Relaxed structures: P63/mmc Al5C3N(0001) on Fd-3m Si(111)

4 cells of Al5C3N(0001) on 3 of Si(111), with [2-1-10] along [1-21]; the film is strained by +0.1% and +0.1% in the plane and +0.1% along its normal. The learned potential PET-MAD placed the film on the substrate, for up to three pairs of terminations. DFT then relaxed up to 6 Å on each side of the interface, with the rest of the substrate held and the rest of the film rigid, and the same atoms of each slab alone.

The interface (40 Al, 24 C, 3 H, 8 N and 48 Si atoms), relaxed in r2SCAN+rVV10:
123
Lattice="0 6.6516 0 -5.7604 -3.3258 0 0 0 60.48" pbc="T T F"
H -3.829 0.006 7.546
H -5.749 3.332 7.546
H -1.909 3.332 7.546
Si -3.832 0.004 9.039
Si -5.752 3.33 9.039
Si -1.911 3.33 9.039
Si -5.753 1.111 9.795
Si -1.913 1.111 9.795
Si -3.833 4.437 9.795
Si -5.751 1.112 12.145
Si -1.911 1.112 12.145
Si -3.831 4.438 12.145
Si -5.751 -1.106 12.924
Si -3.831 2.22 12.924
Si -1.911 5.546 12.924
Si -1.92 -1.109 15.271
Si -3.84 2.217 15.271
Si 0 2.217 15.271
Si -3.84 0 16.055
Si 0 0 16.055
Si -1.92 3.326 16.055
Si -3.84 0 18.406
Si 0 0 18.406
Si -1.92 3.326 18.406
Si -3.84 -2.217 19.19
Si -1.92 1.109 19.19
Si 0 4.434 19.19
Si -3.84 -2.217 21.542
Si -1.92 1.109 21.542
Si 0 4.434 21.542
Si -1.92 -1.109 22.326
Si -3.84 2.217 22.326
Si 0 2.217 22.326
Si -1.92 -1.109 24.678
Si -3.84 2.217 24.678
Si 0 2.217 24.678
Si -3.84 0 25.461
Si 0 0 25.461
Si -1.92 3.326 25.461
Si -3.824 0.004 27.819
Si -1.942 3.341 27.819
Si -0.013 6.628 27.819
Si -3.885 -2.21 28.596
Si -5.755 1.071 28.598
Si -1.901 1.137 28.597
Si -3.898 -2.201 30.958
Si -1.897 1.138 30.958
Si -0.005 4.387 30.96
Si -1.934 -1.109 31.533
Si -3.853 2.217 31.647
Si -0.015 2.216 32.017
Al -1.939 -1.109 33.996
Al -4.752 0.685 33.999
Al -2.089 2.209 33.996
C -0.02 2.216 33.992
Al -4.739 3.755 34.002
C -2.892 0.53 34.451
C -2.883 3.898 34.452
C -0.044 5.547 34.451
Al -0.021 2.217 36.178
Al -2.888 0.528 36.333
Al -2.884 3.904 36.333
Al -0.05 5.545 36.333
C -4.838 -2.741 37.278
C -4.839 0.524 37.278
C -1.905 2.216 37.278
C -1.94 -1.109 37.355
Al -3.887 -1.109 38.293
Al -0.969 0.577 38.293
Al -3.861 2.217 38.272
Al -0.967 3.858 38.293
C -3.861 -1.109 40.206
C -0.981 0.554 40.206
C -3.861 2.217 40.206
C -0.981 3.88 40.206
Al -4.821 -2.772 40.498
Al -1.941 -1.109 40.498
Al -4.821 0.554 40.498
Al -1.941 2.217 40.498
N -4.821 -2.772 42.49
Al -3.861 -1.109 42.49
N -1.941 -1.109 42.49
N -4.821 0.554 42.49
Al -0.981 0.554 42.49
Al -3.861 2.217 42.49
N -1.941 2.217 42.49
Al -0.981 3.88 42.49
Al -4.821 -2.772 44.482
Al -1.941 -1.109 44.482
Al -4.821 0.554 44.482
Al -1.941 2.217 44.482
C -3.861 -1.109 44.775
C -0.981 0.554 44.775
C -3.861 2.217 44.775
C -0.981 3.88 44.775
Al -3.861 -1.109 46.692
Al -0.981 0.554 46.692
Al -3.861 2.217 46.692
Al -0.981 3.88 46.692
C -4.821 -2.772 47.685
C -1.941 -1.109 47.685
C -4.821 0.554 47.685
C -1.941 2.217 47.685
Al -2.9 0.554 48.675
Al -0.02 2.217 48.675
Al -2.9 3.88 48.675
Al -0.02 5.543 48.675
C -2.9 0.551 50.586
C -0.02 2.214 50.586
C -2.9 3.877 50.586
C -0.02 5.54 50.586
Al -4.821 -2.775 50.906
Al -1.941 -1.113 50.906
Al -4.821 0.55 50.906
Al -1.941 2.213 50.906
Al -2.901 0.549 52.797
Al -0.021 2.212 52.797
Al -2.901 3.875 52.797
Al -0.021 5.538 52.797
N -4.821 -2.777 52.935
N -1.94 -1.114 52.935
N -4.821 0.549 52.935
N -1.94 2.212 52.935

The strained slab of P63/mmc Al5C3N(0001) alone (40 Al, 24 C and 8 N atoms), relaxed in r2SCAN+rVV10:
72
Lattice="0 6.6516 0 -5.7604 -3.3258 0 0 0 32" pbc="T T F"
Al -4.825 -2.77 6.606
Al -1.945 -1.107 6.605
Al -4.825 0.556 6.606
Al -1.945 2.219 6.606
C -2.905 0.556 6.831
C -0.025 2.219 6.832
C -2.905 3.882 6.832
C -0.025 5.545 6.832
Al -2.904 0.556 8.768
Al -0.024 2.219 8.768
Al -2.904 3.882 8.768
Al -0.024 5.545 8.768
C -4.824 -2.769 9.769
C -1.944 -1.107 9.768
C -4.824 0.556 9.769
C -1.944 2.219 9.769
Al -3.864 -1.106 10.762
Al -0.984 0.557 10.762
Al -3.864 2.22 10.762
Al -0.984 3.883 10.762
C -3.864 -1.105 12.678
C -0.983 0.558 12.678
C -3.864 2.221 12.678
C -0.983 3.884 12.678
Al -4.824 -2.768 12.971
Al -1.943 -1.105 12.971
Al -4.824 0.558 12.971
Al -1.943 2.221 12.971
N -4.824 -2.768 14.963
Al -3.864 -1.105 14.963
N -1.943 -1.105 14.963
N -4.824 0.558 14.963
Al -0.983 0.558 14.963
Al -3.864 2.221 14.963
N -1.943 2.221 14.963
Al -0.983 3.884 14.963
Al -4.824 -2.768 16.955
Al -1.943 -1.105 16.955
Al -4.824 0.558 16.955
Al -1.943 2.221 16.955
C -3.864 -1.105 17.248
C -0.983 0.558 17.248
C -3.864 2.221 17.248
C -0.983 3.884 17.248
Al -3.864 -1.105 19.165
Al -0.983 0.558 19.165
Al -3.864 2.221 19.165
Al -0.983 3.884 19.165
C -4.824 -2.768 20.158
C -1.943 -1.105 20.158
C -4.824 0.558 20.158
C -1.943 2.221 20.158
Al -2.902 0.558 21.148
Al -0.022 2.221 21.148
Al -2.902 3.884 21.148
Al -0.022 5.547 21.148
C -2.903 0.555 23.059
C -0.022 2.218 23.059
C -2.903 3.881 23.059
C -0.022 5.544 23.059
Al -4.823 -2.772 23.379
Al -1.943 -1.109 23.379
Al -4.823 0.554 23.379
Al -1.943 2.217 23.379
Al -2.904 0.553 25.27
Al -0.024 2.216 25.27
Al -2.904 3.879 25.27
Al -0.024 5.542 25.27
N -4.823 -2.774 25.408
N -1.943 -1.111 25.408
N -4.823 0.552 25.408
N -1.943 2.215 25.408

The interface (40 Al, 24 C, 3 H, 8 N and 48 Si atoms), relaxed in r2SCAN+rVV10:
123
Lattice="0 6.6516 0 -5.7604 -3.3258 0 0 0 60.48" pbc="T T F"
H -3.829 0.006 7.447
H -5.749 3.332 7.447
H -1.909 3.332 7.447
Si -3.832 0.004 8.941
Si -5.752 3.33 8.941
Si -1.911 3.33 8.941
Si -5.753 1.111 9.697
Si -1.913 1.111 9.697
Si -3.833 4.437 9.697
Si -5.751 1.112 12.046
Si -1.911 1.112 12.046
Si -3.831 4.438 12.046
Si -5.751 -1.106 12.826
Si -3.831 2.22 12.826
Si -1.911 5.546 12.826
Si -1.92 -1.109 15.173
Si -3.84 2.217 15.173
Si 0 2.217 15.173
Si -3.84 0 15.956
Si 0 0 15.956
Si -1.92 3.326 15.956
Si -3.84 0 18.308
Si 0 0 18.308
Si -1.92 3.326 18.308
Si -3.84 -2.217 19.092
Si -1.92 1.109 19.092
Si 0 4.434 19.092
Si -3.84 -2.217 21.444
Si -1.92 1.109 21.444
Si 0 4.434 21.444
Si -1.92 -1.109 22.228
Si -3.84 2.217 22.228
Si 0 2.217 22.228
Si -1.92 -1.109 24.579
Si -3.84 2.217 24.579
Si 0 2.217 24.579
Si -3.84 0 25.363
Si 0 0 25.363
Si -1.92 3.326 25.363
Si -3.859 0.015 27.72
Si -5.741 3.334 27.72
Si -1.928 3.304 27.72
Si -3.817 -2.188 28.5
Si -1.91 1.072 28.5
Si -0.041 4.442 28.497
Si -3.811 -2.2 30.862
Si -1.924 1.068 30.863
Si -0.038 4.453 30.86
Si -3.844 2.215 31.488
Si -0.004 2.216 31.485
Si -1.925 -1.111 31.841
N -1.928 -1.112 33.738
Al -3.847 2.214 33.893
Al -3.894 -1.116 34.335
N -4.802 0.552 34.282
Al -0.948 0.591 34.337
N -1.931 2.218 34.283
Al -0.942 3.839 34.336
N -4.81 3.87 34.282
Al -4.769 0.612 36.225
Al -2.002 2.216 36.226
Al -4.774 3.811 36.226
C -3.843 -1.115 36.543
Al -1.929 -1.113 36.511
C -0.973 0.546 36.543
C -0.969 3.882 36.543
C -3.848 2.213 36.702
Al -3.88 -1.114 38.487
Al -0.955 0.576 38.487
Al -0.953 3.85 38.487
Al -3.849 2.213 38.553
C -4.81 -2.776 39.502
C -1.929 -1.113 39.502
C -4.81 0.55 39.502
C -1.929 2.212 39.502
Al -2.89 0.55 40.495
Al -0.009 2.212 40.495
Al -2.89 3.875 40.495
Al -0.009 5.538 40.495
C -2.89 0.55 42.412
C -0.009 2.212 42.412
C -2.89 3.875 42.412
C -0.009 5.538 42.412
Al -4.81 -2.776 42.704
Al -1.929 -1.113 42.704
Al -4.81 0.55 42.704
Al -1.929 2.212 42.704
N -4.81 -2.776 44.697
N -1.929 -1.113 44.697
N -4.81 0.55 44.697
Al -2.89 0.55 44.697
N -1.929 2.212 44.697
Al -0.009 2.212 44.697
Al -2.89 3.875 44.697
Al -0.009 5.538 44.697
Al -4.81 -2.776 46.689
Al -1.929 -1.113 46.689
Al -4.81 0.55 46.689
Al -1.929 2.212 46.689
C -2.89 0.55 46.981
C -0.009 2.212 46.981
C -2.89 3.875 46.981
C -0.009 5.538 46.981
Al -2.89 0.545 48.896
Al -0.009 2.208 48.896
Al -2.89 3.871 48.896
Al -0.009 5.534 48.896
C -4.811 0.545 49.88
C -1.931 2.208 49.88
C -4.811 3.871 49.88
C -1.931 5.534 49.88
Al -3.849 -1.117 50.882
Al -0.969 0.546 50.882
Al -3.849 2.209 50.882
Al -0.969 3.872 50.882
C -3.852 -1.119 52.822
C -0.971 0.544 52.822
C -3.852 2.207 52.822
C -0.971 3.87 52.822
Al -4.811 0.545 53.06
Al -1.931 2.208 53.06
Al -4.811 3.871 53.06
Al -1.931 5.534 53.06

The strained slab of P63/mmc Al5C3N(0001) alone (40 Al, 24 C and 8 N atoms), relaxed in r2SCAN+rVV10:
72
Lattice="0 6.6516 0 -5.7604 -3.3258 0 0 0 32" pbc="T T F"
N -4.813 -2.777 6.601
N -1.933 -1.114 6.601
N -4.813 0.549 6.601
N -1.933 2.212 6.601
Al -3.853 -1.114 6.738
Al -0.973 0.549 6.738
Al -3.853 2.212 6.738
Al -0.973 3.875 6.738
Al -4.813 -2.777 8.623
Al -1.933 -1.114 8.623
Al -4.813 0.549 8.623
Al -1.933 2.212 8.623
C -3.853 -1.114 8.936
C -0.973 0.549 8.936
C -3.853 2.212 8.936
C -0.973 3.875 8.936
Al -3.853 -1.113 10.85
Al -0.973 0.55 10.85
Al -3.853 2.213 10.85
Al -0.973 3.876 10.85
C -4.813 -2.776 11.845
C -1.933 -1.113 11.845
C -4.813 0.55 11.845
C -1.933 2.213 11.845
Al -2.893 0.55 12.837
Al -0.013 2.213 12.837
Al -2.893 3.876 12.837
Al -0.013 5.539 12.837
C -2.893 0.55 14.755
C -0.013 2.213 14.755
C -2.893 3.876 14.755
C -0.013 5.539 14.755
Al -4.813 -2.776 15.047
Al -1.933 -1.113 15.047
Al -4.813 0.55 15.047
Al -1.933 2.213 15.047
N -4.813 -2.776 17.04
N -1.933 -1.113 17.04
N -4.813 0.55 17.04
Al -2.893 0.55 17.04
N -1.933 2.213 17.04
Al -0.013 2.213 17.04
Al -2.893 3.876 17.04
Al -0.013 5.539 17.04
Al -4.813 -2.776 19.032
Al -1.933 -1.113 19.032
Al -4.813 0.55 19.032
Al -1.933 2.213 19.032
C -2.893 0.55 19.324
C -0.013 2.213 19.324
C -2.893 3.876 19.324
C -0.013 5.539 19.324
Al -2.893 0.546 21.238
Al -0.013 2.209 21.238
Al -2.893 3.872 21.238
Al -0.013 5.534 21.238
C -4.815 -2.78 22.223
C -1.934 -1.117 22.223
C -4.815 0.546 22.223
C -1.934 2.209 22.223
Al -3.852 -1.117 23.225
Al -0.972 0.546 23.225
Al -3.852 2.209 23.225
Al -0.972 3.872 23.225
C -3.855 -1.118 25.165
C -0.975 0.545 25.165
C -3.855 2.208 25.165
C -0.975 3.871 25.165
Al -4.815 -2.78 25.403
Al -1.934 -1.117 25.403
Al -4.815 0.546 25.403
Al -1.934 2.209 25.403
